Relaxed structures from a DFT study of N on O's site in amorphous InGaZnO4

They can include metastable forms and reference structures, such as a clean host or a free molecule. Learned potentials proposed many of the starting structures, and made any amorphous part.

A periodic cell (Ga24In24NO95Zn24, charge +1), relaxed in r2SCAN:
168
Lattice="12.855 0 0 0 12.855 0 0 0 12.855" pbc="T T T"
O 9.805 11.035 0.021
O 5.521 7.514 0.156
O 0.812 7.783 0.345
In 2.832 7.863 0.435
O 11.196 8.599 0.374
O 2.841 9.933 0.543
O 8.32 7.38 0.569
O 0.868 3.93 1.035
O 0.307 11.174 0.987
In 7.963 11.571 1.041
Ga 5.847 0.822 1.097
Zn 7.931 3.376 1.12
Zn 11.386 10.416 1.096
Zn 4.33 11.103 1.159
In 5.167 5.76 1.297
Ga 6.695 8.519 1.324
Zn 0.685 0.416 1.425
Ga 10.234 1.183 1.511
In 11.729 4.136 1.531
Zn 2.513 2.97 1.571
O 4.364 1.727 1.837
O 9.827 3.003 1.756
Zn 12.475 7.44 1.761
O 6.676 4.575 1.993
O 11.262 6.051 1.969
Zn 9.485 6.736 1.957
O 2.724 12.093 2.014
O 6.047 12.066 1.964
O 3.52 6.89 2.083
O 5.214 9.516 2.092
O 7.03 1.912 2.168
O 11.84 0.824 2.298
O 9.125 12.834 2.397
O 3.768 4.256 2.517
O 7.808 9.97 2.603
In 1.61 10.462 2.645
O 1.559 1.662 2.81
O 6.343 7.116 2.826
O 10.732 10.513 2.949
In 5.505 3.069 3.118
O 0.479 8.598 3.107
In 3.285 0.659 3.413
O 8.944 5.277 3.414
Ga 3.014 5.621 3.405
O 9.798 7.93 3.523
Zn 4.674 8.163 3.496
O 1.245 6.034 3.645
Ga 9.25 9.644 3.644
In 6.053 10.859 3.616
Zn 11.086 12.324 3.57
Zn 7.994 0.922 3.68
O 11.735 3.71 3.684
Zn 9.716 3.455 3.837
Ga 7.136 5.676 3.764
O 2.886 9.297 3.873
O 0.166 11.316 4.018
Zn 12.017 9.539 4.124
In 12.845 1.864 4.284
Ga 1.777 7.824 4.299
O 4.283 11.93 4.516
O 6.042 4.456 4.634
Ga 0.064 4.913 4.554
O 4.433 1.98 4.662
O 3.57 6.845 4.711
O 11.038 0.879 4.849
O 8.383 2.462 4.781
O 6.95 12.507 4.839
In 9.973 6.417 4.914
O 5.665 9.332 4.98
O 1.1 3.547 5.195
Zn 3.681 10.296 5.387
O 9.105 10.31 5.381
O 11.935 6.11 5.482
O 7.818 6.6 5.49
Ga 0.47 11.868 5.75
O 1.031 0.733 5.753
O 11.45 8.928 5.808
In 5.219 0.423 5.872
Zn 4.887 3.691 5.955
O 1.441 7.895 6.115
Zn 7.692 11.337 6.163
In 6.806 8.256 6.343
O 1.943 10.949 6.283
O 9.734 4.895 6.484
Ga 10.548 10.285 6.593
Zn 10.753 0.654 6.725
O 3.475 4.697 6.68
In 7.899 2.527 6.777
Zn 12.502 7.611 6.778
O 11.765 11.671 6.816
Ga 1.894 3.767 6.864
In 3.64 6.798 6.898
O 5.775 2.211 6.992
O 3.788 9.171 7.115
Ga 1.909 9.384 7.149
Ga 8.2 5.636 7.186
O 5.662 6.857 7.357
Zn 11.437 5.17 7.477
O 7.003 10.023 7.538
N 8.949 0.771 7.609
O 11.894 1.967 7.599
O 0.62 4.868 7.605
Zn 0.844 1.127 7.716
O 8.092 12.399 7.693
O 4.577 12.53 7.697
O 2.448 2.271 7.811
O 7.556 4.162 8.105
O 8.274 7.248 8.086
O 11.402 7.025 8.176
O 9.963 10.122 8.318
In 5.084 10.529 8.342
In 4.356 1.864 8.562
O 0.796 9.261 8.557
O 2.529 7.031 8.672
Zn 6.58 7.171 9.065
Ga 8.312 10.832 9.109
O 0.873 12.505 9.096
Ga 11.555 2.714 9.204
In 9.945 8.044 9.203
O 11.504 4.541 9.401
In 1.032 5.771 9.402
Zn 2.714 12.124 9.444
Ga 8.73 1.09 9.458
In 12.359 10.58 9.488
O 3.533 10.458 9.693
O 7.024 1.685 9.905
O 4.772 3.46 9.904
In 2.546 8.696 9.948
O 6.482 11.163 9.91
O 9.924 2.339 9.993
O 5.444 8.295 10.137
O 4.056 0.63 10.225
O 0.139 2.141 10.183
In 6.839 3.821 10.158
O 8.411 9.248 10.284
O 8.96 12.28 10.262
O 6.647 5.907 10.604
O 11.221 9.11 10.599
O 1.905 4.44 10.73
Ga 0.341 0.424 10.881
Ga 11.177 5.528 10.93
O 12.671 6.618 10.895
O 11.811 12.046 10.886
In 6.098 0.053 10.96
O 9.72 6.646 10.983
Zn 6.543 9.522 11.087
Ga 3.591 3.949 11.237
O 0.922 9.642 11.156
Ga 5.036 6.84 11.333
O 3.206 7.346 11.359
O 1.982 12.314 11.534
Ga 10.178 12.361 11.641
Zn 9.813 2.913 11.842
Ga 12.508 8.278 11.792
In 0.652 3.236 11.939
Ga 3.256 0.759 11.958
O 8.117 3.951 12.043
Zn 8.134 5.992 11.965
O 11.368 4.126 12.19
O 4.565 5.139 12.219
In 9.385 8.92 12.165
O 2.966 2.526 12.339
O 10.135 1.098 12.543
Ga 1.504 10.784 12.471
O 0.429 1.234 12.579
O 7.226 0.385 12.68
O 4.658 12.678 12.662
O 7.291 9.797 12.829

A periodic cell (Ga24In24NO95Zn24, charge +1), relaxed in HSE06:
168
Lattice="12.855 0 0 0 12.855 0 0 0 12.855" pbc="T T T"
O 9.797 11.039 0.009
O 5.567 7.488 0.164
O 0.779 7.694 0.311
O 11.206 8.62 0.332
In 2.774 7.834 0.436
O 8.338 7.386 0.568
O 2.817 9.895 0.588
O 0.839 3.917 1.035
O 0.314 11.175 0.998
In 7.964 11.563 1.041
Ga 5.851 0.804 1.104
Zn 7.918 3.38 1.11
Zn 11.383 10.431 1.077
Zn 4.33 11.082 1.165
In 5.173 5.766 1.3
Ga 6.705 8.519 1.321
Zn 0.665 0.418 1.434
Ga 10.217 1.185 1.505
In 11.71 4.148 1.52
Zn 2.489 2.972 1.582
O 9.822 3.007 1.745
O 4.369 1.712 1.836
Zn 12.451 7.452 1.754
O 11.243 6.053 1.949
O 6.657 4.569 1.989
Zn 9.467 6.737 1.987
O 2.736 12.075 2.019
O 6.06 12.056 1.971
O 3.518 6.881 2.061
O 5.231 9.515 2.091
O 7.016 1.915 2.163
O 11.822 0.827 2.279
O 9.112 12.841 2.389
O 3.751 4.252 2.521
O 7.814 9.969 2.603
In 1.612 10.466 2.656
O 1.56 1.647 2.831
O 6.341 7.105 2.829
O 10.73 10.513 2.932
In 5.49 3.07 3.098
O 0.486 8.594 3.097
In 3.297 0.651 3.393
O 8.925 5.277 3.433
Ga 3.014 5.629 3.394
Zn 4.679 8.168 3.488
O 9.788 7.929 3.557
Ga 9.255 9.65 3.642
In 6.06 10.855 3.615
Zn 11.09 12.335 3.557
Zn 7.974 0.921 3.679
O 11.739 3.711 3.664
O 1.25 6.03 3.659
Zn 9.711 3.451 3.836
Ga 7.118 5.673 3.78
O 2.878 9.292 3.868
O 0.166 11.334 3.999
Zn 12.024 9.557 4.1
In 12.854 1.87 4.304
Ga 1.776 7.823 4.302
Ga 0.046 4.916 4.542
O 4.286 11.936 4.509
O 4.436 1.969 4.643
O 6.02 4.444 4.617
O 3.567 6.848 4.699
O 11.056 0.895 4.84
O 8.384 2.454 4.796
O 6.935 12.5 4.845
In 9.947 6.408 4.927
O 5.676 9.327 4.963
O 1.047 3.555 5.24
Zn 3.668 10.307 5.371
O 9.13 10.343 5.359
O 11.917 6.111 5.462
O 7.793 6.601 5.508
Ga 0.446 11.87 5.741
O 1.021 0.726 5.765
O 11.502 8.985 5.804
In 5.214 0.429 5.857
Zn 4.858 3.681 5.935
O 1.456 7.882 6.124
O 1.907 10.925 6.247
Zn 7.708 11.331 6.162
In 6.771 8.251 6.348
O 9.729 4.92 6.484
Ga 10.551 10.296 6.593
Zn 10.745 0.671 6.719
O 3.447 4.701 6.655
Zn 12.485 7.608 6.739
In 7.867 2.512 6.774
O 11.744 11.693 6.8
Ga 1.87 3.781 6.889
In 3.629 6.79 6.878
O 5.749 2.214 6.989
O 3.797 9.209 7.107
Ga 1.921 9.382 7.139
Ga 8.202 5.637 7.201
O 5.63 6.867 7.352
Zn 11.428 5.202 7.503
O 6.97 10.022 7.514
N 8.915 0.778 7.598
O 11.898 1.954 7.619
Zn 0.844 1.12 7.722
O 0.626 4.886 7.672
O 8.092 12.417 7.68
O 4.581 12.556 7.68
O 2.442 2.285 7.825
O 7.559 4.146 8.096
O 11.358 7.067 8.133
O 8.249 7.234 8.11
O 9.871 10.086 8.265
In 5.091 10.579 8.311
In 4.343 1.864 8.564
O 0.895 9.288 8.602
O 2.59 7.038 8.682
Zn 6.545 7.144 9.064
Ga 8.316 10.839 9.107
O 0.893 12.504 9.134
Ga 11.541 2.709 9.209
In 9.933 8.069 9.192
Ga 8.725 1.082 9.449
O 11.392 4.523 9.376
In 1.125 5.788 9.431
Zn 2.732 12.117 9.508
In 12.482 10.573 9.58
O 3.591 10.466 9.703
O 7.03 1.678 9.924
O 4.78 3.444 9.913
In 2.63 8.705 9.947
O 6.496 11.176 9.898
O 9.932 2.293 10.004
O 4.069 0.64 10.238
O 0.115 2.154 10.21
In 6.843 3.809 10.151
O 5.45 8.274 10.168
O 8.987 12.277 10.24
O 8.434 9.263 10.307
O 11.268 9.118 10.55
O 6.642 5.88 10.603
O 1.926 4.431 10.755
O 12.675 6.609 10.835
Ga 0.349 0.44 10.898
Ga 11.178 5.529 10.896
O 11.838 12.046 10.923
In 6.101 0.051 10.964
O 9.741 6.671 10.982
Zn 6.556 9.528 11.073
O 0.964 9.626 11.19
Ga 3.613 3.933 11.257
Ga 5.048 6.833 11.357
O 3.219 7.358 11.377
O 2.004 12.302 11.557
Ga 10.183 12.362 11.631
Zn 9.822 2.912 11.832
Ga 12.511 8.259 11.763
In 0.65 3.248 11.944
Zn 8.15 5.996 11.94
Ga 3.267 0.759 11.978
O 8.123 3.948 12.031
O 11.377 4.139 12.174
O 4.561 5.143 12.232
In 9.379 8.918 12.176
O 2.993 2.524 12.356
O 10.139 1.091 12.542
Ga 1.521 10.784 12.501
O 0.499 1.245 12.58
O 7.218 0.362 12.681
O 4.665 12.666 12.664
O 7.295 9.797 12.832

A periodic cell (Ga24In24NO95Zn24, net moment 1 μB), relaxed in r2SCAN:
168
Lattice="12.855 0 0 0 12.855 0 0 0 12.855" pbc="T T T"
O 5.426 7.531 0.17
O 11.269 8.651 0.319
O 8.255 7.449 0.43
O 0.85 7.752 0.363
In 2.858 7.932 0.434
O 2.98 10.002 0.555
Zn 4.747 10.818 0.878
In 7.946 11.553 0.932
O 0.846 4.004 0.972
O 0.214 11.022 1.005
Ga 5.862 0.772 1.131
Zn 11.236 10.457 1.108
Zn 8.001 3.372 1.151
In 5.122 5.774 1.338
Ga 6.656 8.553 1.264
Zn 0.715 0.452 1.458
Ga 10.319 1.033 1.47
In 11.698 4.146 1.454
O 11.154 6.072 1.481
Zn 2.457 3.093 1.592
O 9.909 2.872 1.714
Zn 12.368 7.484 1.701
O 4.38 1.727 1.811
O 6.657 4.558 1.944
Zn 9.394 6.671 1.861
O 7.033 1.915 2.119
O 3.47 6.915 2.119
O 7.969 9.726 2.076
O 6.162 12.053 2.071
O 2.29 12.237 2.097
O 11.85 0.563 2.349
O 5.279 9.492 2.279
O 9.106 12.787 2.365
O 3.765 4.297 2.58
In 1.356 10.52 2.749
O 6.299 7.078 2.807
O 1.592 1.852 2.893
O 10.599 10.51 2.986
In 5.539 3.081 3.093
O 0.294 8.564 3.146
In 3.301 0.679 3.334
O 8.923 5.251 3.28
O 9.968 7.826 3.395
Ga 9.141 9.439 3.428
Ga 3.008 5.67 3.472
Zn 4.634 8.157 3.543
Zn 7.959 0.916 3.608
O 11.803 3.805 3.587
Ga 7.138 5.657 3.705
O 1.23 6.044 3.745
In 6.197 10.812 3.734
O 2.728 9.345 3.815
Zn 10.934 12.323 3.818
Zn 9.942 3.079 3.85
Zn 11.777 9.422 4.177
In 0.071 1.878 4.335
Ga 1.671 7.872 4.292
O 12.844 11.178 4.333
O 4.355 12.038 4.441
O 4.436 2.024 4.612
O 8.278 2.545 4.616
Ga 0.048 4.911 4.612
O 10.924 1.363 4.676
O 6.077 4.464 4.666
O 3.532 6.929 4.769
O 8.027 9.86 4.832
In 9.868 6.309 4.85
O 7.052 12.553 4.919
O 5.356 9.395 5.103
Zn 3.644 10.398 5.204
O 1.01 3.544 5.346
O 7.804 6.725 5.352
O 11.802 6.011 5.559
In 5.324 0.516 5.813
O 10.977 8.89 5.823
O 10.067 11.845 5.827
O 0.855 0.64 5.881
Zn 4.788 3.635 5.877
Zn 8.187 11.458 6.037
Ga 0.613 11.714 5.98
O 1.226 8.075 6.062
In 6.962 8.532 6.182
O 2.226 10.947 6.4
Zn 10.505 0.925 6.5
O 9.436 4.885 6.498
In 7.881 2.999 6.588
O 3.437 4.72 6.577
Zn 12.309 7.681 6.644
Ga 10.75 10.433 6.789
In 3.911 6.753 6.904
O 5.782 2.306 6.956
Ga 1.872 3.813 6.983
Ga 7.886 5.857 7.115
Ga 2.007 9.32 7.18
O 5.967 6.918 7.259
N 8.827 1.271 7.424
O 3.853 8.999 7.437
O 12.395 11.004 7.369
Zn 11.318 5.179 7.507
O 7.137 10.361 7.469
O 11.797 1.829 7.629
O 4.7 12.671 7.659
Zn 0.817 1.152 7.833
O 2.458 2.277 7.836
O 0.558 4.821 7.77
O 8.339 7.412 8.037
O 7.341 4.377 8.123
O 11.536 7.007 8.205
In 5.095 10.694 8.204
O 9.787 10.053 8.295
In 4.403 1.862 8.569
O 2.843 6.782 8.687
O 1.194 9.107 8.763
Zn 6.713 7.292 9.114
In 10.035 8.035 9.125
Ga 11.415 2.645 9.202
Ga 8.224 10.624 9.178
O 0.989 12.562 9.224
Ga 8.54 1.059 9.257
O 11.115 4.455 9.329
In 1.141 5.898 9.423
In 12.672 10.537 9.515
Zn 2.743 12.084 9.691
In 3.065 8.608 9.772
O 3.768 10.548 9.814
O 6.893 1.665 9.863
O 4.736 3.485 9.908
O 6.463 11.173 9.855
O 9.841 2.091 9.999
O 8.905 12.232 10.013
In 6.797 3.837 10.139
O 5.35 8.219 10.099
O 0.048 2.138 10.163
O 4.058 0.67 10.304
O 8.27 9.138 10.378
O 11.301 9.081 10.503
O 6.645 5.944 10.605
O 1.894 4.432 10.719
O 11.793 12.02 10.809
Ga 11.163 5.478 10.878
O 12.667 6.563 10.891
In 6.046 0.019 10.979
Ga 0.278 0.439 10.95
O 9.744 6.672 10.957
Zn 6.318 9.556 11.063
O 0.957 9.7 11.238
Ga 3.561 3.933 11.255
Ga 5.025 6.751 11.357
O 3.198 7.293 11.367
Ga 10.114 12.303 11.449
O 1.949 12.374 11.69
Zn 9.771 2.786 11.811
Ga 12.623 8.287 11.766
In 0.615 3.249 11.9
Zn 8.154 5.961 11.922
O 8.13 3.934 12.015
In 9.545 8.762 12.037
Ga 3.273 0.773 12.065
O 11.33 4.035 12.088
O 4.588 5.078 12.254
O 2.918 2.535 12.384
O 10.088 0.955 12.507
O 7.204 0.391 12.65
O 0.278 1.284 12.633
Ga 1.537 10.784 12.583
O 9.68 10.936 12.674
O 4.654 12.64 12.737
O 6.513 10.118 12.822

A periodic cell (Ga24In24NO95Zn24, net moment 1 μB), relaxed in HSE06:
168
Lattice="12.855 0 0 0 12.855 0 0 0 12.855" pbc="T T T"
O 5.463 7.514 0.17
O 0.839 7.724 0.337
O 11.263 8.646 0.308
O 8.274 7.442 0.409
In 2.83 7.929 0.415
O 3 9.983 0.522
Zn 4.756 10.802 0.86
In 7.938 11.537 0.922
O 0.82 3.98 0.975
O 0.224 10.976 1.022
Ga 5.863 0.758 1.138
Zn 11.227 10.462 1.103
Zn 7.994 3.382 1.171
Ga 6.665 8.56 1.242
In 5.118 5.782 1.335
Ga 10.276 1.01 1.436
Zn 0.691 0.454 1.473
In 11.684 4.143 1.461
Zn 2.434 3.091 1.608
O 11.169 6.063 1.57
O 9.917 2.857 1.716
Zn 12.384 7.485 1.695
O 4.373 1.704 1.821
O 6.615 4.543 1.948
Zn 9.405 6.705 1.865
O 8.013 9.69 2.009
O 7.006 1.921 2.127
O 3.46 6.917 2.086
O 6.162 12.039 2.073
O 2.26 12.227 2.121
O 11.796 0.484 2.268
O 5.311 9.491 2.281
O 9.059 12.786 2.333
O 3.743 4.303 2.591
O 6.262 7.052 2.822
In 1.319 10.529 2.784
O 1.585 1.837 2.919
O 10.582 10.511 2.988
In 5.504 3.077 3.081
O 8.882 5.29 3.248
O 0.285 8.573 3.16
In 3.298 0.665 3.324
Ga 2.988 5.695 3.445
O 9.96 7.842 3.434
Ga 9.119 9.446 3.415
Zn 4.629 8.16 3.53
Zn 7.929 0.9 3.598
O 11.835 3.782 3.591
Ga 7.114 5.645 3.704
O 1.218 6.06 3.738
In 6.155 10.829 3.745
O 2.708 9.348 3.802
Zn 11.004 12.312 3.805
Zn 10.031 2.961 3.863
Zn 11.742 9.408 4.168
Ga 1.661 7.882 4.304
In 0.154 1.902 4.425
O 12.825 11.192 4.36
O 4.335 12.042 4.445
O 4.424 2.016 4.606
O 8.364 2.487 4.634
Ga 0.04 4.927 4.601
O 11.034 1.317 4.681
O 6.13 4.397 4.679
In 9.844 6.272 4.824
O 3.512 6.932 4.757
O 7.977 9.867 4.792
O 7.014 12.554 4.929
O 5.335 9.397 5.095
Zn 3.621 10.394 5.195
O 1.023 3.593 5.373
O 7.796 6.727 5.364
O 11.777 6.008 5.541
In 5.297 0.521 5.814
O 10.99 8.938 5.841
O 0.92 0.627 5.914
Zn 4.785 3.63 5.873
O 10.034 11.858 5.872
Zn 8.163 11.441 6.017
Ga 0.608 11.714 6.007
O 1.22 8.071 6.074
In 6.935 8.53 6.16
O 2.205 10.918 6.392
Zn 10.521 0.925 6.508
O 9.428 4.88 6.48
In 7.857 3.013 6.552
O 3.457 4.737 6.585
Zn 12.281 7.685 6.626
Ga 10.749 10.46 6.814
In 3.906 6.766 6.892
O 5.767 2.296 6.96
Ga 1.889 3.853 7.008
Ga 7.913 5.861 7.114
O 5.944 6.945 7.239
Ga 2.005 9.307 7.194
N 8.837 1.338 7.43
O 3.853 9.009 7.438
O 12.387 11.033 7.404
Zn 11.324 5.199 7.51
O 7.114 10.341 7.462
O 11.831 1.839 7.627
O 4.69 12.672 7.652
O 2.472 2.312 7.85
O 0.587 4.858 7.799
Zn 0.844 1.16 7.861
O 7.329 4.381 8.098
O 8.323 7.395 8.062
O 11.487 7.026 8.18
In 5.103 10.709 8.199
O 9.76 10.044 8.287
In 4.396 1.863 8.573
O 2.852 6.796 8.678
O 1.228 9.138 8.793
Zn 6.676 7.256 9.091
In 10.017 8.046 9.124
Ga 11.432 2.647 9.192
Ga 8.224 10.63 9.179
O 1.015 12.568 9.249
Ga 8.556 1.077 9.259
O 11.125 4.453 9.316
In 1.192 5.892 9.457
In 12.685 10.542 9.536
Zn 2.762 12.07 9.728
In 3.108 8.605 9.755
O 3.798 10.538 9.806
O 6.475 11.199 9.847
O 6.916 1.673 9.879
O 4.744 3.465 9.927
O 9.855 2.11 9.983
O 8.923 12.244 9.986
In 6.798 3.836 10.12
O 5.36 8.209 10.11
O 0.045 2.143 10.18
O 4.075 0.674 10.309
O 8.28 9.162 10.392
O 11.296 9.086 10.49
O 6.634 5.921 10.596
O 1.906 4.425 10.749
Ga 11.176 5.488 10.849
O 11.798 12.033 10.802
O 12.674 6.576 10.857
O 9.758 6.675 10.942
In 6.055 0.034 10.981
Ga 0.289 0.44 10.952
Zn 6.332 9.567 11.042
Ga 3.575 3.921 11.276
O 0.928 9.719 11.261
Ga 5.034 6.751 11.367
O 3.214 7.311 11.362
Ga 10.116 12.307 11.434
O 1.968 12.365 11.706
Zn 9.777 2.808 11.792
Ga 12.612 8.294 11.754
In 0.608 3.248 11.906
Zn 8.163 5.96 11.896
O 8.127 3.934 12.015
In 9.548 8.765 12.033
Ga 3.28 0.773 12.071
O 11.337 4.063 12.086
O 4.575 5.091 12.261
O 2.939 2.531 12.4
O 10.074 0.964 12.475
O 0.325 1.283 12.625
Ga 1.545 10.782 12.601
O 7.196 0.372 12.655
O 9.68 10.945 12.659
O 4.663 12.649 12.736
O 6.503 10.118 12.81

A periodic cell (Ga24In24NO95Zn24, charge -1), relaxed in r2SCAN:
168
Lattice="12.855 0 0 0 12.855 0 0 0 12.855" pbc="T T T"
O 5.472 7.523 0.155
O 11.283 8.645 0.317
O 8.265 7.429 0.418
O 0.868 7.757 0.378
In 2.877 7.934 0.442
O 2.983 10.008 0.572
Zn 4.767 10.809 0.901
In 7.948 11.55 0.946
O 0.821 4.016 0.958
O 0.206 11.028 1.007
Ga 5.855 0.754 1.14
Zn 7.992 3.351 1.107
Zn 11.236 10.439 1.131
In 5.178 5.781 1.33
Ga 6.685 8.552 1.278
Zn 0.677 0.453 1.477
Ga 10.3 1.058 1.511
In 11.67 4.139 1.453
O 11.139 6.072 1.459
Zn 2.418 3.112 1.598
O 9.876 2.886 1.732
Zn 12.371 7.469 1.701
O 4.373 1.717 1.799
O 6.704 4.561 1.926
Zn 9.379 6.658 1.869
O 7.021 1.918 2.11
O 3.542 6.928 2.112
O 7.999 9.726 2.07
O 6.159 12.037 2.079
O 2.27 12.252 2.075
O 5.314 9.491 2.298
O 11.828 0.595 2.422
O 9.092 12.806 2.407
O 3.761 4.295 2.519
In 1.369 10.516 2.739
O 6.371 7.089 2.811
O 1.548 1.868 2.894
O 10.594 10.514 2.99
In 5.528 3.094 3.065
O 0.291 8.548 3.144
In 3.263 0.701 3.319
O 8.965 5.224 3.352
O 9.929 7.841 3.362
Ga 3.08 5.678 3.461
Ga 9.127 9.469 3.472
Zn 7.924 0.958 3.628
O 11.793 3.838 3.575
Zn 4.676 8.164 3.562
O 1.297 6.037 3.692
Ga 7.172 5.664 3.752
O 2.735 9.332 3.793
In 6.247 10.818 3.781
Zn 9.839 3.203 3.904
Zn 10.817 12.348 3.85
Zn 11.786 9.438 4.169
In 12.827 1.892 4.316
Ga 1.678 7.861 4.28
O 0.017 11.146 4.312
O 4.297 12.045 4.417
O 4.41 2.043 4.59
O 5.913 4.571 4.565
Ga 0.085 4.93 4.557
O 10.795 1.483 4.704
O 8.135 2.61 4.662
O 3.557 6.94 4.763
In 9.956 6.391 4.858
O 8.027 9.908 4.866
O 6.982 12.586 4.894
O 5.35 9.407 5.122
Zn 3.631 10.395 5.187
O 0.983 3.541 5.334
O 11.933 6.14 5.447
O 7.849 6.672 5.407
O 10.111 11.835 5.735
In 5.228 0.502 5.803
Zn 4.766 3.674 5.845
O 10.953 8.856 5.794
O 0.768 0.64 5.855
Ga 0.578 11.707 5.964
O 1.273 8.092 6.061
In 7.002 8.553 6.188
Zn 8.18 11.938 6.3
O 2.215 10.979 6.385
Zn 10.438 0.959 6.541
O 9.704 4.985 6.498
O 3.41 4.74 6.58
Zn 12.345 7.716 6.637
In 7.761 2.639 6.693
Ga 10.698 10.42 6.736
In 3.898 6.785 6.898
O 5.646 2.311 6.965
Ga 1.853 3.815 6.959
Ga 8.112 5.746 7.117
O 5.93 6.998 7.245
Ga 2.004 9.364 7.184
N 8.613 0.813 7.34
O 12.37 10.949 7.34
Zn 11.415 5.198 7.516
O 3.834 9.029 7.467
O 7.133 10.355 7.507
O 11.776 1.839 7.636
O 4.646 12.657 7.663
Zn 0.771 1.141 7.813
O 2.407 2.271 7.818
O 0.562 4.828 7.774
O 7.47 4.258 8.049
O 8.378 7.308 8.081
O 11.624 7.037 8.225
In 5.113 10.691 8.222
O 9.789 10.032 8.275
In 4.324 1.849 8.579
O 2.843 6.779 8.696
O 1.206 9.127 8.771
Zn 6.685 7.237 9.054
In 10.062 8.019 9.123
Ga 8.583 0.967 9.185
Ga 11.405 2.651 9.206
Ga 8.229 10.609 9.18
O 0.982 12.552 9.216
O 11.149 4.466 9.358
In 1.133 5.912 9.431
In 12.654 10.533 9.502
Zn 2.735 12.066 9.692
O 6.944 1.645 9.842
In 3.086 8.609 9.762
O 3.783 10.549 9.842
O 4.745 3.465 9.908
O 6.469 11.173 9.884
O 9.822 2.07 9.962
In 6.828 3.788 10.105
O 5.376 8.2 10.099
O 8.92 12.187 10.064
O 0.038 2.129 10.173
O 4.054 0.663 10.314
O 8.288 9.126 10.381
O 11.306 9.078 10.507
O 6.648 5.894 10.561
O 1.899 4.428 10.711
O 11.797 12.012 10.82
Ga 11.172 5.47 10.912
O 12.676 6.558 10.925
In 6.069 0.034 10.976
Ga 0.276 0.432 10.956
O 9.758 6.665 10.965
Zn 6.34 9.54 11.066
O 0.954 9.708 11.246
Ga 3.569 3.933 11.254
Ga 5.041 6.743 11.347
O 3.216 7.307 11.373
Ga 10.123 12.289 11.483
O 1.946 12.378 11.691
Zn 9.765 2.75 11.779
Ga 12.636 8.292 11.777
In 0.614 3.242 11.897
Zn 8.151 5.952 11.891
O 8.136 3.915 11.987
In 9.552 8.752 12.042
Ga 3.278 0.768 12.077
O 11.315 4.009 12.1
O 4.594 5.081 12.25
O 2.908 2.533 12.377
O 10.098 0.946 12.54
O 0.262 1.278 12.644
Ga 1.539 10.789 12.59
O 7.21 0.392 12.665
O 9.689 10.925 12.704
O 4.663 12.631 12.733
O 6.525 10.11 12.828
